Relaxed structures from a DFT study of interstitial H in amorphous InGaZnO4 (cooled at 270 K/ps)

They can include metastable forms and reference structures, such as a clean host or a free molecule. Learned potentials proposed many of the starting structures, and made any amorphous part.

A periodic cell (Ga24HIn24O96Zn24, charge -1), relaxed in r2SCAN:
169
Lattice="12.9558 0 0 0 12.9558 0 0 0 12.9558" pbc="T T T"
O 4.561 4.359 0.124
Zn 4.564 11.92 0.325
Ga 10.145 5.235 0.401
O 9.43 6.913 0.354
Ga 1.941 10.518 0.65
O 10.566 1.401 0.678
Zn 4.417 2.152 0.656
Zn 7.554 3.468 0.738
O 0.122 10.408 0.684
Ga 5.312 5.953 0.918
O 5.934 10.548 0.934
O 7.838 12.781 1.06
O 2.512 1.453 1.248
O 11.708 4.642 1.175
O 9.303 3.887 1.325
O 3.753 6.92 1.291
O 10.074 9.881 1.271
Zn 12.276 0.305 1.356
In 0.479 5.77 1.385
O 12.286 7.601 1.429
O 1.875 4.227 1.552
O 4.876 0.293 1.665
Zn 10.168 7.984 1.721
O 6.172 2.566 1.8
Ga 10.889 2.969 1.825
O 12.572 2.104 2.027
O 3.034 10.155 2.037
Zn 8.975 11.393 1.966
Ga 1.345 2.588 2.149
Ga 6.579 0.746 2.167
In 11.904 10.664 2.345
O 6.199 5.362 2.415
H 0.142 12.3 2.43
Zn 3.688 8.275 2.638
O 10.567 12.213 2.625
Ga 6.036 10.226 2.789
Zn 3.303 0.591 2.945
O 5.623 8.481 2.953
Ga 5.786 3.737 3.251
O 1.078 6.316 3.348
O 7.757 10.682 3.277
O 10.336 7.221 3.431
O 10.362 2.55 3.575
O 4.038 3.917 3.722
Zn 10.677 0.697 3.778
Zn 2.772 5.45 3.793
Zn 6.191 6.828 3.754
In 12.389 7.487 3.755
Ga 3.121 10.73 3.841
O 7.222 0.562 3.861
O 1.704 2.082 3.899
O 12.611 9.558 3.882
O 4.92 11.275 3.854
O 2.184 12.255 4.059
O 4.446 1.416 4.341
O 7.169 3.401 4.448
O 2.98 8.998 4.415
O 4.391 6.523 4.666
Ga 3.159 2.706 4.947
Ga 8.357 11.227 4.907
Ga 8.025 1.8 5.05
O 7.591 6.6 5.004
Zn 11.167 3.125 5.205
In 9.37 7.674 5.213
In 5.497 12.832 5.24
O 9.357 12.827 5.219
In 1.092 0.538 5.367
O 11.951 0.918 5.425
O 9.424 9.811 5.434
O 2.377 4.451 5.573
Ga 4.025 8.103 5.627
In 8.188 4.709 5.737
O 11.569 7.742 5.823
Zn 12.383 9.619 5.764
O 9.354 2.781 6.056
O 12.159 4.368 6.208
O 7.038 11.485 6.18
Zn 4.014 5.434 6.333
O 5.344 9.177 6.337
O 2.484 1.674 6.402
Ga 10.785 12.832 6.431
O 6.843 1.286 6.452
O 9.764 5.891 6.496
Ga 0.985 4.546 6.79
O 11.439 11.163 6.782
O 4.235 12.251 6.808
Ga 11.584 6.184 6.953
O 3.222 7.128 6.967
O 0.912 9.548 6.977
O 0.431 6.245 7.382
O 8.46 8.206 7.394
Ga 6.628 8.423 7.452
In 9.821 9.854 7.513
O 0.912 12.6 7.478
O 4.807 4.274 7.593
O 7.372 4.34 7.558
In 7.731 12.679 7.707
O 9.778 0.541 7.885
Zn 10.281 2.511 7.932
In 1.597 7.893 7.935
In 4.708 10.621 7.935
In 6.2 2.567 7.995
In 2.959 0.473 8.082
O 5.74 6.956 8.052
O 1.709 3.725 8.235
Zn 8.932 6.437 8.288
In 0.011 10.727 8.409
O 12.132 2.153 8.604
O 11.42 9.238 8.641
Ga 0.026 0.586 8.839
Ga 6.308 5.305 8.797
O 10.835 6.551 8.842
O 3.325 9.291 8.786
O 4.317 1.913 8.9
O 6.352 9.644 8.856
O 8.814 11.128 8.894
O 6.941 0.807 9.232
O 9.745 3.834 9.158
In 3.537 3.938 9.208
In 4.272 7.527 9.528
O 3.928 11.977 9.534
O 11.886 12.248 9.618
O 7.754 6.088 9.73
O 1.578 1.011 9.799
O 2.146 7.054 9.763
O 6.465 3.515 9.902
In 9.877 12.684 9.94
In 0.695 3.069 9.951
Ga 10.886 5.046 9.959
Zn 7.872 9.677 10.02
O 4.795 5.545 10.07
Ga 11.068 8.215 10.111
O 12.643 4.826 10.206
O 0.989 10.624 10.215
In 5.169 0.63 10.423
O 9.252 8.302 10.638
Ga 0.965 6.051 10.747
In 2.972 10.333 10.671
In 8.434 3.403 10.778
O 2.278 4.336 10.826
O 10.083 1.524 10.987
O 12.431 7.317 10.999
O 4.357 8.703 11.369
Zn 12.576 11.323 11.431
Zn 5.598 4.373 11.455
O 9.933 4.949 11.525
O 11.384 9.735 11.485
In 8.078 6.669 11.705
O 3.917 1.596 11.821
O 9.033 12.111 11.842
O 5.799 12.183 11.77
Zn 11.775 1.651 11.97
O 0.501 2.508 11.958
O 7.626 9.834 11.977
In 1.9 0.873 12.101
O 7.349 4.72 12.229
O 7.731 2.049 12.269
Zn 9.621 9.707 12.282
O 1.938 9.113 12.384
O 12.86 12.921 12.441
O 1.532 6.277 12.542
O 2.783 11.756 12.483
Ga 9.089 0.901 12.633
Zn 3.101 7.61 12.566
In 12.842 8.553 12.595
Ga 7.284 11.577 12.567
Zn 2.623 4.433 12.708
Zn 5.879 8.981 12.664
O 6.289 7.128 12.809

A periodic cell (Ga24HIn24O96Zn24, charge -1), relaxed in HSE06:
169
Lattice="12.9558 0 0 0 12.9558 0 0 0 12.9558" pbc="T T T"
O 4.548 4.384 0.129
Zn 4.574 11.938 0.323
Ga 10.138 5.233 0.406
O 9.425 6.909 0.357
O 10.572 1.443 0.634
Zn 4.416 2.134 0.654
Zn 7.576 3.464 0.721
O 0.123 10.386 0.698
Ga 1.938 10.513 0.65
Ga 5.314 5.975 0.905
O 5.938 10.563 0.935
O 7.837 12.806 1.05
O 2.518 1.449 1.242
O 11.704 4.633 1.159
O 9.303 3.903 1.349
O 3.771 6.953 1.286
O 10.078 9.888 1.296
Zn 12.279 0.293 1.356
In 0.465 5.753 1.38
O 12.282 7.581 1.421
O 1.854 4.217 1.546
O 4.89 0.308 1.672
Zn 10.151 7.986 1.726
O 6.181 2.583 1.795
Ga 10.892 2.963 1.812
O 12.576 2.092 2.014
O 3.028 10.163 2.042
Zn 9.001 11.445 1.969
Ga 1.343 2.573 2.139
Ga 6.593 0.765 2.166
O 6.18 5.389 2.409
In 11.92 10.668 2.355
H 0.184 12.258 2.446
O 10.628 12.269 2.533
Zn 3.723 8.302 2.64
Ga 6.06 10.248 2.783
Zn 3.305 0.594 2.953
O 5.649 8.508 2.973
Ga 5.772 3.767 3.229
O 1.045 6.296 3.341
O 7.777 10.718 3.272
O 10.33 7.214 3.431
O 10.379 2.543 3.56
O 4.033 3.913 3.732
In 12.372 7.475 3.737
Zn 10.669 0.686 3.797
Zn 2.75 5.439 3.794
Zn 6.194 6.839 3.76
Ga 3.142 10.736 3.84
O 7.236 0.613 3.863
O 1.712 2.063 3.886
O 12.569 9.535 3.883
O 4.937 11.287 3.853
O 2.199 12.248 4.077
O 4.444 1.406 4.36
O 3.003 9.013 4.425
O 7.129 3.466 4.459
O 4.382 6.531 4.665
Ga 3.15 2.693 4.941
Ga 8.366 11.193 4.922
Ga 7.96 1.875 5.043
O 7.595 6.607 5.013
Zn 11.125 3.154 5.189
In 9.379 7.649 5.212
O 9.414 12.737 5.19
In 5.502 12.833 5.247
In 1.095 0.524 5.359
O 11.969 0.866 5.425
O 9.391 9.759 5.467
O 2.358 4.437 5.569
Ga 4.033 8.105 5.633
In 8.16 4.733 5.773
O 11.569 7.708 5.811
Zn 12.386 9.58 5.772
O 9.322 2.794 6.034
O 12.14 4.365 6.211
O 7.051 11.517 6.175
Zn 3.987 5.424 6.318
O 2.468 1.663 6.393
O 5.342 9.172 6.364
Ga 10.803 12.782 6.419
O 6.83 1.308 6.451
O 9.749 5.897 6.511
Ga 0.967 4.533 6.785
O 11.442 11.117 6.792
O 4.256 12.254 6.824
Ga 11.575 6.172 6.959
O 3.239 7.128 6.975
O 0.902 9.507 6.998
O 0.426 6.231 7.375
O 8.448 8.21 7.45
Ga 6.624 8.452 7.491
In 9.821 9.833 7.529
O 0.924 12.575 7.472
O 4.793 4.291 7.6
O 7.342 4.33 7.571
In 7.742 12.703 7.694
O 9.791 0.523 7.858
In 1.601 7.859 7.928
In 4.693 10.624 7.948
Zn 10.298 2.478 7.966
In 6.169 2.567 8
In 2.957 0.47 8.066
O 5.764 6.994 8.139
O 1.701 3.729 8.23
Zn 8.933 6.466 8.326
In 0.016 10.701 8.408
O 12.159 2.133 8.595
O 11.408 9.23 8.664
Ga 0.048 0.566 8.828
Ga 6.288 5.305 8.81
O 3.332 9.285 8.798
O 4.293 1.919 8.893
O 10.84 6.533 8.852
O 6.361 9.709 8.854
O 8.828 11.14 8.876
O 6.888 0.799 9.192
O 9.757 3.812 9.176
In 3.524 3.94 9.198
O 3.91 11.972 9.533
In 4.247 7.526 9.551
O 11.91 12.226 9.598
O 1.589 1.005 9.781
O 7.78 5.999 9.765
O 2.126 7.054 9.763
In 0.702 3.061 9.939
O 6.42 3.517 9.902
In 9.913 12.65 9.918
Ga 10.889 5.035 9.972
Zn 7.875 9.717 10.028
O 4.769 5.548 10.069
Ga 11.059 8.215 10.135
O 12.642 4.808 10.226
O 0.994 10.606 10.206
In 5.144 0.613 10.401
O 9.236 8.297 10.639
In 8.383 3.509 10.745
In 2.963 10.33 10.669
O 2.277 4.333 10.812
Ga 0.955 6.046 10.754
O 10.156 1.462 10.941
O 12.419 7.31 11.018
O 4.341 8.713 11.371
Zn 12.594 11.309 11.426
Zn 5.574 4.395 11.46
O 9.925 4.958 11.53
O 11.378 9.726 11.502
In 8.074 6.681 11.718
O 3.921 1.571 11.819
O 9.03 12.13 11.824
O 5.806 12.211 11.769
O 0.535 2.482 11.93
Zn 11.812 1.624 11.965
O 7.634 9.869 11.98
In 1.914 0.862 12.095
O 7.794 2.101 12.213
O 7.32 4.747 12.244
Zn 9.62 9.725 12.307
O 1.917 9.109 12.386
O 12.896 12.899 12.449
O 1.524 6.264 12.546
O 2.792 11.738 12.483
Ga 9.132 0.937 12.553
Zn 3.081 7.615 12.574
In 12.833 8.545 12.607
Ga 7.292 11.615 12.562
Zn 2.614 4.432 12.703
Zn 5.882 9.006 12.652
O 6.294 7.153 12.798

A periodic cell (Ga24HIn24O96Zn24, charge -1), relaxed in r2SCAN:
169
Lattice="12.9558 0 0 0 12.9558 0 0 0 12.9558" pbc="T T T"
O 4.489 4.344 0.162
Zn 4.624 11.95 0.274
Ga 10.135 5.207 0.45
O 9.392 6.881 0.449
O 10.501 1.437 0.647
Zn 4.479 2.252 0.59
Zn 7.569 3.473 0.746
Ga 2.023 10.6 0.785
Ga 5.374 5.917 0.881
O 6.05 10.596 0.894
O 0.204 10.685 0.905
O 7.92 12.831 1.06
Zn 12.08 0.204 1.192
O 2.541 1.7 1.16
O 11.704 4.685 1.269
O 3.78 6.806 1.311
O 9.968 9.809 1.337
O 9.301 3.876 1.384
O 12.24 7.917 1.427
O 4.924 0.354 1.578
In 0.328 6.013 1.572
O 6.195 2.588 1.818
O 1.748 4.393 1.82
O 3.327 9.828 1.813
Ga 10.876 2.925 1.871
Zn 10.172 7.837 1.854
O 12.546 1.955 2.022
Zn 9.176 11.549 1.964
Ga 6.621 0.761 2.144
Ga 1.263 2.631 2.15
In 11.821 10.128 2.345
O 6.203 5.347 2.42
O 11.017 12.146 2.531
Ga 6.216 10.213 2.718
Zn 3.359 0.753 2.778
Zn 3.829 8.036 2.769
O 2.264 11.983 2.878
O 5.758 8.49 2.97
O 7.891 10.791 3.205
Ga 5.781 3.739 3.274
O 0.972 6.463 3.529
Ga 3.381 10.6 3.51
H 1.48 12.099 3.454
O 10.37 2.464 3.599
O 10.556 7.343 3.615
Zn 2.597 5.275 3.659
O 5.055 11.288 3.748
Zn 10.855 0.625 3.814
O 1.714 1.943 3.821
O 4.046 3.874 3.82
Zn 6.213 6.798 3.76
O 7.203 0.581 3.858
O 12.777 9.628 4.041
O 4.334 1.298 4.365
O 3.027 9.064 4.41
O 7.133 3.386 4.485
In 12.499 7.625 4.464
O 4.34 6.594 4.585
Ga 8.384 11.222 4.903
Ga 3.069 2.619 4.954
O 7.592 6.53 5.002
Ga 8.015 1.783 5.058
O 9.43 12.791 5.133
In 5.518 12.81 5.237
Zn 11.123 3.054 5.296
In 9.314 7.628 5.277
O 9.387 9.774 5.381
In 0.96 0.397 5.45
O 2.259 4.404 5.514
Zn 0.308 10.773 5.486
O 11.847 1.116 5.605
Ga 4.037 8.132 5.648
In 8.156 4.655 5.802
O 9.293 2.768 6.091
O 7.039 11.486 6.129
Zn 3.89 5.411 6.219
O 11.313 7.836 6.197
O 12.056 4.354 6.337
O 2.326 1.666 6.408
O 5.337 9.202 6.378
O 6.827 1.25 6.457
Ga 10.732 12.881 6.489
O 9.672 5.834 6.607
Ga 0.912 4.562 6.778
O 11.536 11.271 6.778
O 4.208 12.272 6.798
O 0.982 9.647 6.939
O 3.236 7.138 6.971
Ga 11.481 6.158 7.092
O 0.407 6.352 7.139
In 10.117 9.719 7.335
O 8.471 8.237 7.457
Ga 6.649 8.546 7.524
O 7.289 4.32 7.607
O 4.732 4.381 7.588
O 0.949 12.609 7.712
In 7.687 12.576 7.749
O 9.698 0.574 7.906
In 1.577 7.936 7.889
Zn 10.277 2.499 8.009
In 6.139 2.559 7.969
In 4.641 10.653 7.957
In 2.927 0.502 8.087
O 5.799 7.099 8.246
O 1.647 3.855 8.278
Zn 8.867 6.475 8.359
In 0.045 10.736 8.444
O 12.117 2.185 8.733
Ga 6.226 5.337 8.801
O 3.296 9.316 8.838
O 11.509 9.259 8.756
O 6.407 9.87 8.826
O 8.957 11.066 8.785
O 4.259 1.96 8.86
O 10.806 6.549 8.921
Ga 0.028 0.629 8.984
O 6.887 0.795 9.2
O 9.72 3.846 9.194
In 3.484 3.997 9.228
In 4.188 7.544 9.598
O 3.88 12.016 9.554
O 2.055 7.079 9.742
O 11.885 12.255 9.665
O 7.764 5.924 9.808
O 1.585 1.126 9.907
O 6.33 3.489 9.917
In 9.874 12.648 9.914
In 0.684 3.155 10.024
Ga 10.846 5.034 10.03
Zn 7.983 9.745 9.954
O 4.745 5.569 10.102
Ga 11.068 8.203 10.156
O 12.611 4.9 10.263
O 0.958 10.592 10.291
In 5.158 0.654 10.405
In 8.301 3.534 10.73
O 9.264 8.255 10.682
In 2.947 10.39 10.729
O 2.254 4.432 10.926
Ga 0.945 6.11 10.853
O 10.097 1.501 10.952
O 12.412 7.367 11.097
O 4.304 8.742 11.426
Zn 12.547 11.4 11.424
Zn 5.481 4.322 11.466
O 9.868 4.958 11.584
O 11.342 9.828 11.585
O 5.851 12.208 11.74
O 3.955 1.646 11.782
In 8.051 6.673 11.752
O 9.018 12.141 11.817
Zn 11.752 1.727 11.932
O 7.638 9.838 11.906
O 0.46 2.601 12.042
In 1.917 0.975 12.119
O 7.712 2.122 12.215
O 7.21 4.763 12.304
Zn 9.576 9.602 12.343
O 12.876 0.035 12.41
Ga 9.061 0.958 12.54
O 1.913 9.21 12.459
O 2.805 11.821 12.546
In 12.864 8.736 12.57
Zn 5.88 9.034 12.617
Ga 7.325 11.58 12.559
O 1.458 6.35 12.685
Zn 3.081 7.73 12.749
O 6.29 7.188 12.832
Zn 2.535 4.587 12.883

A periodic cell (Ga24HIn24O96Zn24, charge -1), relaxed in HSE06:
169
Lattice="12.9558 0 0 0 12.9558 0 0 0 12.9558" pbc="T T T"
O 4.451 4.366 0.169
Zn 4.645 11.982 0.257
O 10.539 1.48 0.532
Ga 10.073 5.245 0.508
O 9.296 6.898 0.541
Zn 4.48 2.268 0.59
Zn 7.578 3.471 0.706
Ga 5.384 5.949 0.829
Ga 2.038 10.573 0.753
O 6.072 10.629 0.893
O 0.225 10.669 0.904
O 7.921 12.872 1.041
Zn 12.094 0.22 1.188
O 2.576 1.696 1.166
O 11.67 4.711 1.242
O 3.798 6.842 1.266
O 9.292 3.86 1.393
O 12.212 7.91 1.415
O 9.972 9.846 1.351
In 0.29 6.009 1.54
O 4.93 0.358 1.588
O 6.193 2.61 1.787
Ga 10.911 2.936 1.834
O 1.692 4.392 1.792
O 3.339 9.841 1.796
O 12.58 1.979 1.888
Zn 10.143 7.894 1.877
Zn 9.17 11.604 1.975
Ga 6.622 0.783 2.119
Ga 1.279 2.619 2.129
In 11.824 10.187 2.327
O 6.173 5.385 2.378
O 11.019 12.184 2.509
Zn 3.876 8.036 2.748
Ga 6.243 10.231 2.712
Zn 3.362 0.738 2.786
O 2.277 11.976 2.931
O 5.796 8.508 2.95
Ga 5.666 3.801 3.194
O 7.905 10.821 3.223
O 0.919 6.454 3.496
Ga 3.404 10.592 3.494
H 1.509 12.087 3.518
O 10.501 2.467 3.553
Zn 2.479 5.215 3.633
O 10.522 7.312 3.61
O 3.922 3.844 3.702
Zn 6.247 6.81 3.742
O 5.072 11.284 3.747
O 7.192 0.625 3.837
O 1.674 1.927 3.808
Zn 10.786 0.626 3.86
O 12.709 9.626 4.029
O 4.32 1.294 4.378
In 12.451 7.621 4.4
O 3.067 9.056 4.387
O 6.863 3.507 4.535
O 4.398 6.598 4.588
Ga 3.031 2.597 4.928
Ga 8.403 11.18 4.935
Ga 7.778 1.933 4.989
O 7.602 6.543 5.011
O 9.514 12.659 5.157
In 5.504 12.796 5.231
In 9.34 7.578 5.301
Zn 11.021 3.031 5.382
O 9.345 9.698 5.423
In 0.912 0.398 5.468
O 2.25 4.388 5.519
Zn 0.276 10.75 5.491
Ga 4.07 8.131 5.63
O 11.828 1.129 5.666
O 9.122 2.823 5.845
In 8.098 4.678 5.812
O 7.065 11.534 6.149
Zn 3.883 5.419 6.177
O 11.35 7.763 6.172
O 12.06 4.362 6.31
O 6.744 1.28 6.44
O 2.309 1.641 6.391
O 5.369 9.194 6.37
Ga 10.75 12.877 6.532
O 9.659 5.815 6.629
Ga 0.9 4.532 6.79
O 11.528 11.25 6.833
O 4.211 12.232 6.774
O 3.231 7.143 6.93
O 0.948 9.587 6.929
Ga 11.485 6.102 7.09
O 0.401 6.287 7.264
In 10.097 9.703 7.346
O 8.474 8.211 7.519
Ga 6.661 8.529 7.525
O 4.737 4.402 7.564
O 7.295 4.337 7.652
O 1.014 12.551 7.74
In 7.728 12.676 7.715
In 1.581 7.893 7.863
In 4.67 10.639 7.94
In 2.969 0.483 8.041
O 9.734 0.544 7.978
In 6.121 2.585 7.964
O 5.785 7.105 8.245
O 1.666 3.823 8.275
Zn 8.864 6.428 8.376
In 0.062 10.678 8.434
O 4.25 1.965 8.828
O 12.306 2.108 8.832
Ga 6.175 5.356 8.783
O 3.309 9.322 8.804
O 11.467 9.266 8.776
O 6.373 9.814 8.848
O 8.913 11.029 8.756
Zn 10.414 2.191 8.854
O 10.798 6.533 8.945
Ga 0.17 0.531 9.076
O 6.857 0.831 9.156
In 3.498 4.005 9.187
O 9.746 3.863 9.306
O 3.929 12.004 9.527
In 4.182 7.58 9.593
O 2.048 7.114 9.748
O 11.956 12.185 9.674
O 7.734 5.904 9.846
O 6.232 3.525 9.915
In 9.948 12.401 9.931
O 1.702 1.077 9.951
Zn 7.944 9.723 9.958
In 0.775 3.146 10.053
Ga 10.87 5.085 10.119
O 4.706 5.61 10.076
Ga 11.046 8.179 10.15
O 12.622 4.853 10.34
O 0.996 10.57 10.267
In 5.154 0.655 10.373
In 8.178 3.772 10.689
O 9.256 8.255 10.721
In 2.973 10.403 10.688
O 10.275 1.357 10.798
Ga 0.947 6.115 10.836
O 2.295 4.455 10.898
O 12.388 7.353 11.092
O 4.294 8.788 11.405
Zn 12.628 11.36 11.45
Zn 5.39 4.366 11.459
O 9.819 5.098 11.627
O 11.35 9.833 11.601
O 5.879 12.256 11.734
O 4 1.629 11.787
In 8.042 6.72 11.787
O 9.028 12.183 11.809
Zn 11.864 1.681 11.936
O 7.659 9.893 11.909
O 0.563 2.577 12.04
In 1.982 0.951 12.134
O 7.846 2.23 12.098
O 7.116 4.824 12.345
O 12.943 0.006 12.421
Ga 9.14 1.025 12.389
O 1.882 9.195 12.442
Zn 9.583 9.6 12.364
O 2.831 11.796 12.528
In 12.85 8.703 12.571
Zn 5.877 9.093 12.6
Ga 7.339 11.63 12.567
O 1.433 6.35 12.672
Zn 3.068 7.742 12.721
O 6.272 7.247 12.787
Zn 2.505 4.591 12.875

A periodic cell (Ga24HIn24O96Zn24, charge -1), relaxed in r2SCAN:
169
Lattice="12.9558 0 0 0 12.9558 0 0 0 12.9558" pbc="T T T"
O 4.5 4.382 0.211
In 12.284 9.095 0.171
Zn 4.572 11.959 0.27
O 10.575 1.45 0.536
Ga 10.034 5.284 0.547
Zn 4.507 2.22 0.593
O 9.189 6.889 0.572
Zn 7.513 3.5 0.697
Ga 1.92 10.663 0.775
Ga 5.253 6.028 0.865
O 6.06 10.621 0.934
O 7.964 12.856 1.026
O 11.645 4.563 1.13
O 10.116 9.747 1.065
Zn 12.118 12.866 1.08
O 2.66 1.511 1.178
O 3.696 6.986 1.257
In 0.371 5.81 1.354
O 0.241 11.04 1.428
O 9.207 3.888 1.456
O 1.734 4.252 1.492
O 12.098 7.545 1.529
O 4.982 0.277 1.622
Ga 10.804 2.934 1.706
O 6.176 2.597 1.788
O 12.757 1.747 1.859
Zn 9.946 8.03 1.891
O 3.316 10.194 1.861
Zn 9.421 11.322 1.986
Ga 6.671 0.766 2.093
Ga 1.466 2.578 2.07
O 6.124 5.433 2.371
Zn 3.844 8.311 2.585
O 10.973 12.285 2.569
Ga 6.282 10.234 2.743
Zn 3.437 0.599 2.839
H 12.436 1.772 2.785
O 5.797 8.499 2.881
Ga 5.597 3.824 3.154
O 8.009 10.739 3.2
O 0.964 6.297 3.339
O 10.906 2.466 3.472
O 3.822 3.885 3.533
O 10.202 7.154 3.519
In 12.925 11.454 3.51
In 12.274 7.486 3.749
Ga 3.404 10.755 3.675
O 2.309 12.191 3.708
O 7.265 0.644 3.814
O 1.577 2.115 3.843
Zn 2.656 5.462 3.761
Zn 6.202 6.828 3.757
O 5.178 11.273 3.824
Zn 10.543 0.663 3.879
O 12.556 9.506 3.974
O 4.416 1.444 4.327
O 3.11 9.058 4.305
O 6.771 3.582 4.546
O 4.358 6.505 4.603
Ga 7.725 2.021 4.932
Ga 3.047 2.687 4.878
Ga 8.407 11.178 4.932
O 7.482 6.654 5.144
O 9.49 12.674 5.229
In 5.523 12.863 5.211
In 0.942 0.484 5.285
In 9.328 7.621 5.327
Zn 11.117 3.046 5.388
O 9.357 9.723 5.518
O 9.165 2.92 5.607
O 2.357 4.441 5.577
Ga 4.018 8.09 5.571
O 11.842 1.172 5.752
In 8.098 4.754 5.774
Zn 12.373 9.492 5.848
O 11.508 7.692 5.891
O 12.15 4.404 6.243
O 7.069 11.536 6.165
O 2.36 1.634 6.305
Zn 3.972 5.431 6.291
O 5.383 9.122 6.269
O 6.807 1.31 6.417
Ga 10.824 12.84 6.535
O 9.728 5.859 6.61
O 4.16 12.176 6.64
Ga 0.972 4.561 6.817
O 11.437 11.13 6.826
O 3.192 7.131 6.901
Ga 11.569 6.129 6.995
O 0.965 9.512 6.957
Ga 6.629 8.407 7.45
O 0.413 6.253 7.457
O 8.458 8.152 7.531
In 9.855 9.782 7.549
O 0.969 12.611 7.523
O 4.849 4.352 7.573
O 7.418 4.37 7.671
In 7.801 12.727 7.686
In 4.705 10.594 7.799
In 2.996 0.464 7.953
O 9.811 0.51 7.997
In 6.239 2.601 7.97
In 1.619 7.879 7.962
O 5.72 7.04 8.206
O 1.726 3.802 8.283
In 0.084 10.752 8.329
Zn 8.927 6.36 8.386
O 4.37 1.859 8.745
O 11.457 9.268 8.735
Ga 6.216 5.352 8.816
O 3.376 9.283 8.778
O 6.33 9.707 8.778
Ga 0.201 0.643 8.906
Zn 10.406 2.153 8.913
O 12.308 2.224 8.887
O 8.804 11.067 8.869
O 10.836 6.577 8.989
O 6.993 0.877 9.182
In 3.605 3.857 9.158
O 9.799 3.866 9.326
O 4.018 11.999 9.4
O 12.019 12.255 9.534
In 4.201 7.584 9.698
O 1.748 1.023 9.833
O 7.756 5.943 9.848
O 6.253 3.552 9.92
O 2.006 7.167 9.882
Zn 7.774 9.71 9.988
In 10.015 12.335 10.009
In 0.805 3.247 10.092
Ga 10.907 5.11 10.15
O 4.7 5.62 10.094
O 1.085 10.505 10.123
Ga 11.024 8.255 10.178
In 5.244 0.621 10.342
O 12.686 4.996 10.451
In 3.057 10.508 10.592
In 8.224 3.753 10.73
O 9.218 8.346 10.695
O 10.234 1.3 10.835
O 2.632 3.854 10.933
Ga 0.666 6.517 10.938
Zn 12.766 11.35 11.242
O 12.183 7.573 11.418
Zn 5.396 4.409 11.481
O 4.092 8.851 11.521
O 11.293 10.093 11.509
O 9.845 5.095 11.652
O 5.826 12.151 11.715
O 4.083 1.474 11.827
In 8.006 6.763 11.794
O 9.001 12.084 11.841
Zn 11.852 1.6 11.881
O 7.494 9.842 11.896
In 2.018 0.954 12.033
O 0.521 2.514 12.033
O 7.843 2.196 12.137
Zn 9.463 9.766 12.201
O 7.161 4.82 12.301
O 0.011 12.89 12.307
O 2.781 11.749 12.438
Ga 9.086 0.936 12.49
O 1.527 6.234 12.551
Ga 7.279 11.588 12.626
Zn 2.576 4.487 12.706
O 6.144 7.228 12.706
Zn 2.776 7.817 12.717
Zn 5.752 9.081 12.676
O 1.41 9.177 12.787
